Relaxed surfaces of Ba2Nb7O10 (I4/mmm)

Miller indices refer to the conventional cell with roughly a = 4.2 Å, c = 30.2 Å. A slab's termination, or an adsorbate's site, needn't be the most stable one. Unless it was free, the lattice is the bulk crystal's, which may come from another functional.

A (001) slab (2 Ba, 7 Nb and 10 O atoms), relaxed in r2SCAN:
19
Lattice="4.1975 0 0 0 4.1975 0 0 0 28.3004" pbc="T T F"
O 0 0 7.939
Ba 2.099 2.099 8.069
O 2.099 0 9.91
O 0 2.099 9.91
Nb 0 0 9.991
Nb 2.099 0 12.019
Nb 0 2.099 12.019
O 2.099 2.099 12.085
Nb 0 0 14.15
O 2.099 0 14.15
O 0 2.099 14.15
O 2.099 2.099 16.215
Nb 2.099 0 16.281
Nb 0 2.099 16.281
Nb 0 0 18.309
O 2.099 0 18.391
O 0 2.099 18.391
Ba 2.099 2.099 20.231
O 0 0 20.361

A (100) slab (10 Ba, 35 Nb and 50 O atoms), relaxed in r2SCAN:
95
Lattice="4.1975 0 0 0 29.9437 0 0 0 24.1949" pbc="T T F"
O 0 14.972 7.513
O 0 10.791 7.793
O 0 19.152 7.793
O 0 0 7.911
O 2.099 2.115 7.896
O 0 4.183 7.927
Nb 2.099 14.972 7.929
O 0 25.761 7.927
O 2.099 27.828 7.896
Nb 0 2.117 8.006
Nb 2.099 10.768 8.019
Nb 0 12.87 7.966
Nb 0 17.074 7.966
Nb 2.099 19.175 8.019
Nb 0 27.827 8.006
Ba 2.099 6.055 8.055
Ba 2.099 23.889 8.055
O 2.099 8.76 8.174
O 2.099 21.183 8.174
Nb 0 0 9.936
Nb 2.099 2.115 9.943
O 0 6.245 9.879
Nb 2.099 12.859 9.934
Nb 2.099 17.084 9.934
O 0 23.699 9.879
Nb 2.099 27.829 9.943
Nb 0 4.09 9.965
O 2.099 4.22 10.031
Ba 0 8.841 9.992
O 2.099 10.774 9.995
O 0 12.932 9.988
O 2.099 14.972 9.966
O 0 17.011 9.988
O 2.099 19.169 9.995
Ba 0 21.103 9.992
O 2.099 25.724 10.031
Nb 0 25.854 9.965
O 2.099 0 10.052
O 0 0 12.097
Nb 0 2.118 12.097
O 2.099 2.066 12.097
O 0 4.231 12.097
Ba 2.099 6.068 12.097
O 2.099 8.734 12.097
O 0 10.756 12.097
Nb 2.099 10.832 12.097
Nb 0 12.85 12.097
O 0 14.972 12.097
Nb 2.099 14.972 12.097
Nb 0 17.094 12.097
Nb 2.099 19.112 12.097
O 0 19.187 12.097
O 2.099 21.21 12.097
Ba 2.099 23.876 12.097
O 0 25.713 12.097
Nb 0 27.826 12.097
O 2.099 27.878 12.097
O 2.099 0 14.143
Nb 0 4.09 14.23
O 2.099 4.22 14.164
Ba 0 8.841 14.203
O 2.099 10.774 14.2
O 0 12.932 14.207
O 2.099 14.972 14.229
O 0 17.011 14.207
O 2.099 19.169 14.2
Ba 0 21.103 14.203
O 2.099 25.724 14.164
Nb 0 25.854 14.23
Nb 0 0 14.258
Nb 2.099 2.115 14.252
O 0 6.245 14.316
Nb 2.099 12.859 14.261
Nb 2.099 17.084 14.261
O 0 23.699 14.316
Nb 2.099 27.829 14.252
O 2.099 8.76 16.021
O 2.099 21.183 16.021
Ba 2.099 6.055 16.14
Ba 2.099 23.889 16.14
Nb 0 2.117 16.189
Nb 2.099 10.768 16.176
Nb 0 12.87 16.229
Nb 0 17.074 16.229
Nb 2.099 19.175 16.176
Nb 0 27.827 16.189
O 0 0 16.284
O 2.099 2.115 16.299
O 0 4.183 16.268
Nb 2.099 14.972 16.266
O 0 25.761 16.268
O 2.099 27.828 16.299
O 0 10.791 16.402
O 0 19.152 16.402
O 0 14.972 16.682

A (101) slab (6 Ba, 21 Nb and 30 O atoms), relaxed in r2SCAN with the first 21 atoms held:
57
Lattice="4.1975 0 0 -2.0987 15.1182 0 0 0 27.9085" pbc="T T F"
O 0 5.607 11.695
Ba 0 8.189 12.057
O 2.099 10.06 12.319
Nb 2.099 12.131 12.609
O 0 12.203 12.62
O 2.099 14.244 12.906
Nb 0 1.239 13.202
O 2.099 1.167 13.192
O 0 3.31 13.492
Ba 2.099 5.182 13.755
O 2.099 7.763 14.116
O 0 9.768 14.398
Nb 2.099 9.846 14.408
Nb 0 11.84 14.688
O 0 13.953 14.984
Nb 2.099 13.953 14.984
Nb 2.099 0.947 15.28
Nb 0 2.941 15.56
O 2.099 3.019 15.571
O 0 5.024 15.852
Ba 0 7.606 16.214
Ba 0 9.175 7.963
O 2.099 10.722 8.182
O 0 12.73 8.439
Nb 2.099 12.763 8.57
O 2.099 14.848 8.745
O 2.099 1.835 9.035
Nb 0 1.817 9.152
O 0 3.872 9.383
Ba 2.099 5.606 9.672
O 2.099 8.343 9.782
Nb 2.099 10.487 10.244
O 0 10.367 10.262
Nb 0 12.463 10.469
Nb 2.099 14.559 10.744
O 0 14.538 10.88
Nb 2.099 1.534 11.052
Nb 0 3.487 11.387
O 2.099 3.591 11.455
O 2.099 9.511 16.495
O 0 11.632 16.797
Nb 2.099 11.551 16.854
O 2.099 13.631 17.11
O 2.099 0.527 17.356
Nb 0 0.598 17.446
O 0 2.65 17.67
O 2.099 7.339 17.998
Ba 2.099 4.796 18.174
Nb 2.099 9.26 18.465
O 0 9.228 18.708
Nb 0 11.296 18.787
Nb 2.099 13.348 19.146
Nb 2.099 0.239 19.352
Nb 0 2.331 19.64
O 0 13.254 19.592
O 0 4.209 19.715
O 2.099 2.184 20.002

A (114) slab (8 Ba, 28 Nb and 40 O atoms), relaxed in r2SCAN:
76
Lattice="5.9361 0 0 2.968 16.1057 0 0 0 26.8364" pbc="T T F"
O 5.976 1.32 7.899
Nb 3.009 4.957 8.21
O 5.976 14.03 8.614
Nb 1.509 2.602 8.703
Nb 4.508 2.602 8.703
O 3.01 6.872 8.695
Ba 5.976 6.861 8.964
O 4.519 11.586 9.286
O 7.434 11.586 9.286
Nb 3.008 16.091 9.391
O 1.564 4.562 9.472
O 4.454 4.562 9.471
Ba 3.009 9.511 9.742
Nb 4.569 13.476 9.83
Nb 7.384 13.476 9.83
O 3.008 1.912 9.942
O 5.976 9.084 10.02
Nb 5.977 11.091 10.549
Nb 5.977 3.844 10.741
O 4.498 15.509 10.653
O 7.455 15.509 10.653
Nb 1.464 1.414 11.323
Nb 4.553 1.414 11.324
O 3.008 13.046 11.298
O 5.977 5.848 11.501
Ba 3.008 5.687 11.623
O 4.474 10.51 11.958
O 7.479 10.51 11.958
Nb 5.976 14.938 11.994
O 1.532 3.356 12.148
O 4.485 3.356 12.148
O 3.008 8.1 12.618
Ba 5.977 8.258 12.624
Nb 4.495 12.489 12.63
Nb 7.458 12.489 12.63
O 5.976 0.834 12.757
Nb 3.008 10.081 13.352
O 4.492 14.465 13.418
O 7.46 14.465 13.418
Nb 3.008 2.743 13.484
O 5.976 11.99 14.08
Nb 1.522 0.335 14.207
Nb 4.495 0.335 14.207
Ba 5.977 4.566 14.213
O 3.008 4.723 14.218
O 4.485 9.468 14.688
O 7.468 9.468 14.688
Nb 3.008 13.992 14.842
O 1.543 2.313 14.879
O 4.474 2.313 14.879
Ba 3.008 7.137 15.213
O 5.977 6.976 15.335
Nb 4.553 11.41 15.513
Nb 7.4 11.41 15.513
O 5.976 15.884 15.538
Nb 5.977 8.98 16.096
O 4.487 13.42 16.184
O 7.466 13.421 16.183
Nb 5.977 1.733 16.288
O 5.976 3.74 16.817
O 3.008 10.912 16.894
Nb 4.416 15.454 17.007
Nb 7.537 15.454 17.007
Ba 3.009 3.313 17.094
O 1.564 8.262 17.365
O 4.454 8.262 17.365
Nb 5.976 12.839 17.445
O 1.498 1.238 17.55
O 4.519 1.238 17.55
Ba 5.976 5.963 17.872
O 3.01 5.952 18.141
Nb 4.508 10.222 18.134
Nb 7.445 10.222 18.133
O 3.008 14.9 18.222
Nb 3.009 7.867 18.626
O 5.976 11.504 18.938

A (116) slab (8 Ba, 28 Nb and 40 O atoms), relaxed in r2SCAN:
76
Lattice="5.9361 0 0 0 17.4195 0 0 0 26.004" pbc="T T F"
O 0.04 1.531 8.054
O 3.008 15.544 8.204
O 1.548 13.044 8.458
O 4.468 13.043 8.458
Ba 0.04 10.953 8.561
O 3.008 10.52 8.805
Nb 3.008 5.011 8.886
Nb 1.515 2.658 9.055
Nb 4.501 2.658 9.054
Nb 1.578 14.834 9.306
Nb 4.437 14.835 9.306
Nb 0.04 17.398 9.311
Nb 3.008 12.29 9.563
O 3.008 6.779 9.795
Ba 0.041 6.725 9.927
O 1.567 4.442 10.135
O 4.451 4.442 10.134
O 3.008 1.778 10.184
O 1.522 16.648 10.486
O 4.494 16.648 10.486
O 0.04 14.116 10.674
O 1.492 11.511 10.874
O 4.524 11.511 10.875
O 0.041 8.987 11.068
Ba 3.008 9.157 11.065
Nb 0.04 3.563 11.282
Nb 1.472 1.093 11.491
Nb 4.544 1.093 11.49
Nb 3.007 15.845 11.691
Nb 1.515 13.332 11.899
Nb 4.501 13.332 11.899
Nb 0.04 10.836 12.184
O 0.041 5.443 12.299
Ba 3.008 5.208 12.371
O 1.522 2.874 12.618
O 4.493 2.874 12.617
O 0.04 0.274 12.782
O 1.524 15.144 13.002
O 4.492 15.144 13.002
O 3.008 12.594 13.222
O 1.525 9.994 13.387
O 4.49 9.994 13.386
Ba 0.04 7.66 13.633
O 3.009 7.425 13.705
Nb 3.008 2.032 13.82
Nb 1.533 16.956 14.105
Nb 4.483 16.956 14.105
Nb 0.039 14.443 14.313
Nb 1.576 11.775 14.514
Nb 4.44 11.775 14.513
Nb 3.008 9.305 14.722
Ba 0.04 3.711 14.939
O 3.009 3.881 14.936
O 1.556 1.357 15.129
O 4.46 1.357 15.13
O 3.008 16.172 15.33
O 1.526 13.64 15.518
O 4.49 13.639 15.518
O 0.04 11.09 15.82
O 1.483 8.426 15.87
O 4.535 8.426 15.869
Ba 3.009 6.143 16.077
O 0.04 6.089 16.209
Nb 0.04 0.579 16.441
Nb 3.008 12.89 16.693
Nb 1.469 15.453 16.698
Nb 4.546 15.453 16.698
Nb 1.532 10.21 16.95
Nb 4.483 10.21 16.949
Nb 0.04 7.857 17.118
O 0.04 2.348 17.199
Ba 3.008 1.915 17.443
O 1.5 17.245 17.546
O 4.516 17.243 17.546
O 0.04 14.744 17.8
O 3.008 11.338 17.95

A (112) slab (8 Ba, 28 Nb and 40 O atoms), relaxed in r2SCAN with the first 31 atoms held:
76
Lattice="5.9361 0 0 0 15.2632 0 0 0 28.2471" pbc="T T F"
Nb 0 2.913 12.018
Nb 1.484 11.728 12.253
Nb 4.452 11.728 12.253
Ba 2.968 4.844 12.401
O 0 4.977 12.428
O 1.484 13.82 12.668
O 4.452 13.82 12.668
O 2.968 7.401 12.908
Ba 0 7.534 12.934
Nb 1.484 0.65 13.083
Nb 4.452 0.65 13.083
Nb 2.968 9.464 13.317
O 1.484 2.702 13.489
O 4.452 2.702 13.489
O 0 11.51 13.723
Nb 2.968 13.532 14.124
O 0 0.29 14.524
O 1.484 9.099 14.758
O 4.452 9.099 14.758
Nb 2.968 2.336 14.93
Nb 1.484 11.15 15.164
Nb 4.452 11.15 15.164
Ba 0 4.267 15.313
O 2.968 4.399 15.339
O 1.484 13.243 15.579
O 4.452 13.243 15.579
O 0 6.824 15.82
Ba 2.968 6.957 15.846
Nb 1.484 0.073 15.994
Nb 4.452 0.073 15.994
Nb 0 8.887 16.229
O 0 12.587 8.035
O 2.968 5.354 9.107
O 1.479 10.311 9.101
O 4.457 10.311 9.101
Nb 2.968 3.445 9.366
Nb 1.369 12.292 9.352
Nb 4.567 12.292 9.352
Ba 0 5.517 9.557
O 1.459 14.424 9.738
O 4.478 14.424 9.738
Ba 2.968 8.353 9.841
Nb 1.519 1.073 10.152
Nb 4.418 1.073 10.152
O 0 7.884 10.179
Nb 0 10.028 10.374
O 1.489 3.276 10.606
O 4.447 3.276 10.606
O 2.968 12.081 10.829
Nb 0 14.073 11.184
O 2.968 0.9 11.636
O 1.498 9.671 11.894
O 4.438 9.671 11.894
O 1.499 2.129 16.364
O 4.437 2.129 16.364
O 2.968 10.927 16.602
Nb 0 13.012 17.077
O 2.968 14.983 17.43
O 1.476 8.533 17.688
O 4.46 8.533 17.688
Nb 0 1.8 17.859
O 0 3.902 18.047
Nb 1.529 10.609 18.062
Nb 4.407 10.609 18.062
Ba 2.968 3.518 18.358
Ba 0 6.331 18.63
O 1.471 12.641 18.553
O 4.465 12.641 18.553
O 2.968 6.471 18.925
Nb 2.968 8.462 19.036
Nb 1.407 14.822 18.953
Nb 4.529 14.822 18.953
O 1.475 1.525 19.155
O 4.462 1.525 19.155
Nb 2.968 12.142 19.776
O 0 14.501 20.248
